Relaxed surfaces of Mo7Ti2NiS18 (Cm)

Miller indices refer to the conventional cell with roughly a = 16.7 Å, b = 9.6 Å, c = 7.3 Å, beta = 120.5°. A slab's termination, or an adsorbate's site, needn't be the most stable one. Unless it was free, the lattice is the bulk crystal's, which may come from another functional.

A (001) slab (28 Mo, 4 Ni, 72 S and 8 Ti atoms), relaxed in RPBE with the first 56 atoms held:
112
Lattice="9.7759 0 0 0 17.0472 0 0 0 25.82" pbc="T T F"
Mo 4.888 2.854 10.121
Mo 3.261 5.684 10.114
Mo 6.515 5.684 10.114
Mo 1.628 8.491 10.092
Mo 4.888 8.46 10.054
Mo 8.148 8.491 10.092
Mo 0 11.377 10.121
Mo 1.627 14.208 10.114
Mo 8.149 14.208 10.114
Mo 0 16.983 10.054
Mo 3.26 17.014 10.092
Mo 6.516 17.014 10.092
Ti 1.671 2.872 10.164
Ti 8.105 2.872 10.164
Mo 0 5.735 10.173
Ti 3.217 11.396 10.164
Ti 6.559 11.396 10.164
Mo 4.888 14.259 10.173
S 1.606 0.903 11.611
S 4.888 0.937 11.63
S 8.17 0.903 11.611
S 4.888 6.631 11.634
S 3.282 9.427 11.611
S 6.494 9.427 11.611
S 0 9.46 11.63
S 0 15.154 11.634
S 3.292 3.814 11.675
S 6.484 3.814 11.675
S 1.649 6.656 11.671
S 8.126 6.656 11.671
S 1.596 12.338 11.675
S 8.18 12.338 11.675
S 3.238 15.179 11.671
S 6.537 15.179 11.671
S 0 3.833 11.775
S 4.888 12.357 11.775
Ni 0 3.853 14.045
Ni 4.888 12.377 14.045
S 0 1.932 15.222
S 1.63 4.864 15.243
S 8.146 4.864 15.243
S 4.888 10.455 15.222
S 3.258 13.388 15.243
S 6.518 13.388 15.243
S 3.28 1.975 15.282
S 6.496 1.975 15.282
S 4.888 4.849 15.274
S 3.265 7.689 15.291
S 6.511 7.689 15.291
S 1.608 10.499 15.282
S 8.167 10.499 15.282
S 0 13.373 15.274
S 1.623 16.212 15.291
S 8.153 16.212 15.291
S 0 7.702 15.402
S 4.888 16.226 15.402
Ni 4.888 8.48 7.517
Ni 0 17.004 7.517
S 1.65 0.969 8.526
S 8.125 0.969 8.526
S 4.888 6.536 8.503
S 3.237 9.492 8.526
S 6.538 9.492 8.526
S 0 15.06 8.503
S 4.888 0.955 8.57
S 3.265 3.794 8.587
S 6.51 3.794 8.587
S 1.612 6.602 8.578
S 8.164 6.602 8.578
S 0 9.478 8.57
S 1.622 12.317 8.587
S 8.153 12.317 8.587
S 3.276 15.126 8.578
S 6.5 15.126 8.578
S 0 3.806 8.702
S 4.888 12.33 8.702
Mo 1.625 1.059 16.812
Mo 8.151 1.059 16.812
Mo 0 3.832 16.754
Mo 3.259 3.857 16.791
Mo 6.517 3.857 16.791
Mo 4.888 6.755 16.819
Mo 3.263 9.582 16.812
Mo 6.513 9.582 16.812
Mo 1.629 12.381 16.791
Mo 4.888 12.355 16.754
Mo 8.147 12.381 16.791
Mo 0 15.278 16.819
Mo 4.888 1.099 16.862
Ti 1.65 6.777 16.871
Ti 8.126 6.777 16.871
Mo 0 9.622 16.862
Ti 3.238 15.301 16.871
Ti 6.538 15.301 16.871
S 0 2.004 18.337
S 1.603 4.796 18.318
S 4.888 4.834 18.332
S 8.173 4.796 18.318
S 4.888 10.527 18.337
S 3.285 13.319 18.318
S 6.491 13.319 18.318
S 0 13.357 18.332
S 3.242 2.017 18.376
S 6.534 2.017 18.376
S 0 7.725 18.423
S 3.289 7.716 18.378
S 6.487 7.716 18.378
S 1.646 10.541 18.376
S 8.13 10.541 18.376
S 1.599 16.239 18.378
S 4.888 16.248 18.423
S 8.177 16.239 18.378

A (001) slab (28 Mo, 4 Ni, 72 S and 8 Ti atoms), relaxed in RPBE with the first 58 atoms held:
112
Lattice="9.7759 0 0 0 17.0472 0 0 0 25.82" pbc="T T F"
Ni 4.888 8.48 6.267
Ni 0 17.004 6.267
S 1.65 0.969 7.276
S 4.888 0.955 7.32
S 8.125 0.969 7.276
S 3.265 3.794 7.337
S 6.51 3.794 7.337
S 4.888 6.536 7.253
S 1.612 6.602 7.328
S 8.164 6.602 7.328
S 0 9.478 7.32
S 3.237 9.492 7.276
S 6.538 9.492 7.276
S 1.622 12.317 7.337
S 8.153 12.317 7.337
S 0 15.06 7.253
S 3.276 15.126 7.328
S 6.5 15.126 7.328
S 0 3.806 7.452
S 4.888 12.33 7.452
Mo 1.628 8.491 8.842
Mo 4.888 8.46 8.804
Mo 8.148 8.491 8.842
Mo 0 16.983 8.804
Mo 3.26 17.014 8.842
Mo 6.516 17.014 8.842
Ti 1.671 2.872 8.914
Mo 4.888 2.854 8.871
Ti 8.105 2.872 8.914
Mo 0 5.735 8.923
Mo 3.261 5.684 8.864
Mo 6.515 5.684 8.864
Mo 0 11.377 8.871
Ti 3.217 11.396 8.914
Ti 6.559 11.396 8.914
Mo 1.627 14.208 8.864
Mo 8.149 14.208 8.864
Mo 4.888 14.259 8.923
S 1.606 0.903 10.361
S 4.888 0.937 10.38
S 8.17 0.903 10.361
S 3.292 3.814 10.425
S 6.484 3.814 10.425
S 4.888 6.631 10.384
S 1.649 6.656 10.421
S 8.126 6.656 10.421
S 3.282 9.427 10.361
S 6.494 9.427 10.361
S 0 9.46 10.38
S 1.596 12.338 10.425
S 8.18 12.338 10.425
S 0 15.154 10.384
S 3.238 15.179 10.421
S 6.537 15.179 10.421
S 0 3.833 10.525
S 4.888 12.357 10.525
Ni 0 3.853 12.795
Ni 4.888 12.377 12.795
S 0 1.943 13.984
S 3.266 1.986 14.023
S 6.51 1.986 14.023
S 1.632 4.859 13.998
S 4.888 4.857 14.04
S 8.144 4.859 13.998
S 3.272 7.701 14.044
S 6.504 7.701 14.044
S 1.622 10.51 14.023
S 4.888 10.466 13.984
S 8.154 10.51 14.023
S 0 13.38 14.04
S 3.256 13.382 13.998
S 6.52 13.382 13.998
S 1.616 16.225 14.044
S 8.16 16.225 14.044
S 0 7.72 14.056
S 4.888 16.244 14.056
Mo 0 3.839 15.513
Mo 3.258 3.86 15.545
Mo 6.518 3.86 15.545
Mo 1.63 12.384 15.545
Mo 4.888 12.362 15.513
Mo 8.146 12.384 15.545
Mo 1.625 1.065 15.565
Mo 4.888 1.099 15.576
Mo 8.151 1.065 15.565
Ti 1.64 6.789 15.583
Mo 4.888 6.763 15.577
Ti 8.136 6.789 15.583
Mo 0 9.622 15.576
Mo 3.263 9.589 15.565
Mo 6.513 9.589 15.565
Mo 0 15.286 15.577
Ti 3.248 15.313 15.583
Ti 6.528 15.313 15.583
S 0 2.008 17.095
S 3.254 2.012 17.118
S 6.522 2.012 17.118
S 1.605 4.813 17.063
S 4.888 4.837 17.09
S 8.171 4.813 17.063
S 0 7.726 17.126
S 3.276 7.715 17.121
S 6.5 7.715 17.121
S 1.634 10.535 17.118
S 4.888 10.531 17.095
S 8.141 10.535 17.118
S 3.283 13.337 17.063
S 6.493 13.337 17.063
S 0 13.361 17.09
S 1.612 16.239 17.121
S 4.888 16.25 17.126
S 8.164 16.239 17.121

A (001) slab (28 Mo, 4 Ni, 72 S and 8 Ti atoms), relaxed in RPBE with the first 74 atoms held:
112
Lattice="9.7759 0 0 0 17.0472 0 0 0 25.82" pbc="T T F"
S 0 7.725 6.147
S 4.888 16.248 6.147
S 0 2.004 6.233
S 3.242 2.017 6.194
S 6.534 2.017 6.194
S 4.888 4.834 6.238
S 3.289 7.716 6.193
S 6.487 7.716 6.193
S 1.646 10.541 6.194
S 4.888 10.527 6.233
S 8.13 10.541 6.194
S 0 13.357 6.238
S 1.599 16.239 6.193
S 8.177 16.239 6.193
S 1.603 4.796 6.252
S 8.173 4.796 6.252
S 3.285 13.319 6.252
S 6.491 13.319 6.252
Mo 4.888 1.099 7.708
Ti 1.65 6.777 7.699
Ti 8.126 6.777 7.699
Mo 0 9.622 7.708
Ti 3.238 15.301 7.699
Ti 6.538 15.301 7.699
Mo 1.625 1.059 7.759
Mo 8.151 1.059 7.759
Mo 0 3.832 7.816
Mo 3.259 3.857 7.779
Mo 6.517 3.857 7.779
Mo 4.888 6.755 7.751
Mo 3.263 9.582 7.759
Mo 6.513 9.582 7.759
Mo 1.629 12.381 7.779
Mo 4.888 12.355 7.816
Mo 8.147 12.381 7.779
Mo 0 15.278 7.751
S 0 7.702 9.168
S 4.888 16.226 9.168
S 0 1.932 9.348
S 3.28 1.975 9.288
S 6.496 1.975 9.288
S 4.888 4.849 9.296
S 1.63 4.864 9.327
S 8.146 4.864 9.327
S 3.265 7.689 9.279
S 6.511 7.689 9.279
S 1.608 10.499 9.288
S 4.888 10.455 9.348
S 8.167 10.499 9.288
S 0 13.373 9.296
S 3.258 13.388 9.327
S 6.518 13.388 9.327
S 1.623 16.212 9.279
S 8.153 16.212 9.279
Ni 0 3.853 10.525
Ni 4.888 12.377 10.525
S 0 3.833 12.795
S 4.888 12.357 12.795
S 4.888 0.937 12.941
S 3.292 3.814 12.895
S 6.484 3.814 12.895
S 4.888 6.631 12.936
S 1.649 6.656 12.899
S 8.126 6.656 12.899
S 0 9.46 12.941
S 1.596 12.338 12.895
S 8.18 12.338 12.895
S 0 15.154 12.936
S 3.238 15.179 12.899
S 6.537 15.179 12.899
S 1.606 0.903 12.959
S 8.17 0.903 12.959
S 3.282 9.427 12.959
S 6.494 9.427 12.959
Ti 1.677 2.88 14.408
Ti 8.099 2.88 14.408
Mo 0 5.736 14.4
Ti 3.211 11.404 14.408
Ti 6.565 11.404 14.408
Mo 4.888 14.26 14.4
Mo 4.888 2.849 14.451
Mo 3.257 5.686 14.457
Mo 6.519 5.686 14.457
Mo 1.624 8.488 14.476
Mo 4.888 8.459 14.468
Mo 8.152 8.488 14.476
Mo 0 11.372 14.451
Mo 1.631 14.21 14.457
Mo 8.145 14.21 14.457
Mo 0 16.983 14.468
Mo 3.264 17.012 14.476
Mo 6.512 17.012 14.476
S 0 3.807 15.869
S 4.888 12.331 15.869
S 1.647 0.968 16.027
S 4.888 0.952 16.001
S 8.129 0.968 16.027
S 3.267 3.796 15.986
S 6.508 3.796 15.986
S 1.611 6.604 15.994
S 8.165 6.604 15.994
S 0 9.476 16.001
S 3.241 9.491 16.027
S 6.535 9.491 16.027
S 1.62 12.319 15.986
S 8.155 12.319 15.986
S 3.277 15.128 15.994
S 6.499 15.128 15.994
S 4.888 6.544 16.055
S 0 15.068 16.055
Ni 4.888 8.485 17.025
Ni 0 17.008 17.025

A (001) slab with H added as an adsorbate (1 H, 28 Mo, 4 Ni, 72 S and 8 Ti atoms), relaxed in RPBE with the first 58 atoms held:
113
Lattice="9.7759 0 0 0 17.0472 0 0 0 25.82" pbc="T T F"
Ni 4.888 8.48 6.267
Ni 0 17.004 6.267
S 1.65 0.969 7.276
S 4.888 0.955 7.32
S 8.125 0.969 7.276
S 3.265 3.794 7.337
S 6.51 3.794 7.337
S 4.888 6.536 7.253
S 1.612 6.602 7.328
S 8.164 6.602 7.328
S 0 9.478 7.32
S 3.237 9.492 7.276
S 6.538 9.492 7.276
S 1.622 12.317 7.337
S 8.153 12.317 7.337
S 0 15.06 7.253
S 3.276 15.126 7.328
S 6.5 15.126 7.328
S 0 3.806 7.452
S 4.888 12.33 7.452
Mo 1.628 8.491 8.842
Mo 4.888 8.46 8.804
Mo 8.148 8.491 8.842
Mo 0 16.983 8.804
Mo 3.26 17.014 8.842
Mo 6.516 17.014 8.842
Ti 1.671 2.872 8.914
Mo 4.888 2.854 8.871
Ti 8.105 2.872 8.914
Mo 0 5.735 8.923
Mo 3.261 5.684 8.864
Mo 6.515 5.684 8.864
Mo 0 11.377 8.871
Ti 3.217 11.396 8.914
Ti 6.559 11.396 8.914
Mo 1.627 14.208 8.864
Mo 8.149 14.208 8.864
Mo 4.888 14.259 8.923
S 1.606 0.903 10.361
S 4.888 0.937 10.38
S 8.17 0.903 10.361
S 3.292 3.814 10.425
S 6.484 3.814 10.425
S 4.888 6.631 10.384
S 1.649 6.656 10.421
S 8.126 6.656 10.421
S 3.282 9.427 10.361
S 6.494 9.427 10.361
S 0 9.46 10.38
S 1.596 12.338 10.425
S 8.18 12.338 10.425
S 0 15.154 10.384
S 3.238 15.179 10.421
S 6.537 15.179 10.421
S 0 3.833 10.525
S 4.888 12.357 10.525
Ni 0 3.853 12.795
Ni 4.888 12.377 12.795
S 0 1.944 13.975
S 3.268 1.988 14.017
S 6.508 1.988 14.017
S 1.642 4.845 13.985
S 8.133 4.845 13.985
S 4.888 4.854 14.034
S 3.289 7.696 14.026
S 6.486 7.696 14.026
S 1.625 10.523 14.019
S 4.888 10.462 13.983
S 8.151 10.523 14.019
S 0 13.388 14.034
S 3.259 13.389 13.989
S 6.517 13.389 13.989
S 1.616 16.23 14.035
S 4.888 16.245 14.046
S 8.16 16.23 14.035
S 0 7.692 14.175
Mo 0 3.84 15.503
Mo 3.262 3.86 15.544
Mo 6.513 3.86 15.544
Mo 1.635 12.398 15.542
Mo 4.888 12.367 15.505
Mo 8.141 12.398 15.542
Mo 1.625 1.068 15.558
Mo 4.888 1.096 15.569
Mo 8.151 1.068 15.558
Ti 1.736 6.739 15.568
Mo 4.888 6.748 15.576
Ti 8.04 6.739 15.568
Mo 3.254 9.585 15.563
Mo 6.522 9.585 15.563
Mo 0 9.679 15.586
Mo 0 15.292 15.569
Ti 3.248 15.319 15.573
Ti 6.528 15.319 15.573
S 0 7.72 17.027
S 0 2.012 17.086
S 3.256 2.009 17.112
S 6.52 2.009 17.112
S 1.614 4.8 17.067
S 4.888 4.831 17.091
S 8.162 4.8 17.067
S 3.286 7.707 17.134
S 6.49 7.707 17.134
S 4.888 10.529 17.084
S 1.648 10.562 17.123
S 8.128 10.562 17.123
S 3.288 13.348 17.057
S 6.487 13.348 17.057
S 0 13.375 17.085
S 1.613 16.243 17.113
S 8.163 16.243 17.113
S 4.888 16.251 17.118
H 0 7.855 18.383

A (001) slab with OH added as an adsorbate (1 H, 28 Mo, 4 Ni, 1 O, 72 S and 8 Ti atoms, net moment 1.1 μB), relaxed in RPBE with the first 74 atoms held:
114
Lattice="9.7759 0 0 0 17.0472 0 0 0 25.82" pbc="T T F"
S 0 7.725 6.147
S 4.888 16.248 6.147
S 0 2.004 6.233
S 3.242 2.017 6.194
S 6.534 2.017 6.194
S 4.888 4.834 6.238
S 3.289 7.716 6.193
S 6.487 7.716 6.193
S 1.646 10.541 6.194
S 4.888 10.527 6.233
S 8.13 10.541 6.194
S 0 13.357 6.238
S 1.599 16.239 6.193
S 8.177 16.239 6.193
S 1.603 4.796 6.252
S 8.173 4.796 6.252
S 3.285 13.319 6.252
S 6.491 13.319 6.252
Mo 4.888 1.099 7.708
Ti 1.65 6.777 7.699
Ti 8.126 6.777 7.699
Mo 0 9.622 7.708
Ti 3.238 15.301 7.699
Ti 6.538 15.301 7.699
Mo 1.625 1.059 7.759
Mo 8.151 1.059 7.759
Mo 0 3.832 7.816
Mo 3.259 3.857 7.779
Mo 6.517 3.857 7.779
Mo 4.888 6.755 7.751
Mo 3.263 9.582 7.759
Mo 6.513 9.582 7.759
Mo 1.629 12.381 7.779
Mo 4.888 12.355 7.816
Mo 8.147 12.381 7.779
Mo 0 15.278 7.751
S 0 7.702 9.168
S 4.888 16.226 9.168
S 0 1.932 9.348
S 3.28 1.975 9.288
S 6.496 1.975 9.288
S 4.888 4.849 9.296
S 1.63 4.864 9.327
S 8.146 4.864 9.327
S 3.265 7.689 9.279
S 6.511 7.689 9.279
S 1.608 10.499 9.288
S 4.888 10.455 9.348
S 8.167 10.499 9.288
S 0 13.373 9.296
S 3.258 13.388 9.327
S 6.518 13.388 9.327
S 1.623 16.212 9.279
S 8.153 16.212 9.279
Ni 0 3.853 10.525
Ni 4.888 12.377 10.525
S 0 3.833 12.795
S 4.888 12.357 12.795
S 4.888 0.937 12.941
S 3.292 3.814 12.895
S 6.484 3.814 12.895
S 4.888 6.631 12.936
S 1.649 6.656 12.899
S 8.126 6.656 12.899
S 0 9.46 12.941
S 1.596 12.338 12.895
S 8.18 12.338 12.895
S 0 15.154 12.936
S 3.238 15.179 12.899
S 6.537 15.179 12.899
S 1.606 0.903 12.959
S 8.17 0.903 12.959
S 3.282 9.427 12.959
S 6.494 9.427 12.959
Ti 1.676 2.881 14.409
Ti 8.1 2.881 14.409
Mo 0 5.735 14.4
Ti 3.218 11.399 14.402
Ti 6.558 11.399 14.402
Mo 4.888 14.262 14.4
Mo 4.888 2.848 14.45
Mo 3.259 5.684 14.456
Mo 6.517 5.684 14.456
Mo 1.626 8.487 14.481
Mo 4.888 8.462 14.508
Mo 8.15 8.487 14.481
Mo 0 11.373 14.452
Mo 1.631 14.208 14.457
Mo 8.145 14.208 14.456
Mo 0 16.983 14.469
Mo 3.264 17.011 14.475
Mo 6.512 17.011 14.475
S 0 3.805 15.871
S 4.888 12.334 15.869
S 1.648 0.968 16.026
S 4.888 0.951 16.001
S 8.128 0.968 16.026
S 3.268 3.793 15.986
S 6.508 3.793 15.986
S 1.61 6.6 15.996
S 4.888 6.553 16.027
S 8.166 6.6 15.996
S 0 9.476 16.003
S 3.252 9.495 16.01
S 6.523 9.494 16.01
S 1.623 12.317 15.983
S 8.153 12.317 15.983
S 3.276 15.128 15.994
S 6.5 15.128 15.994
S 0 15.068 16.054
Ni 0 17.008 17.027
Ni 4.888 8.512 17.218
O 4.887 8.311 19.001
H 4.883 9.151 19.494
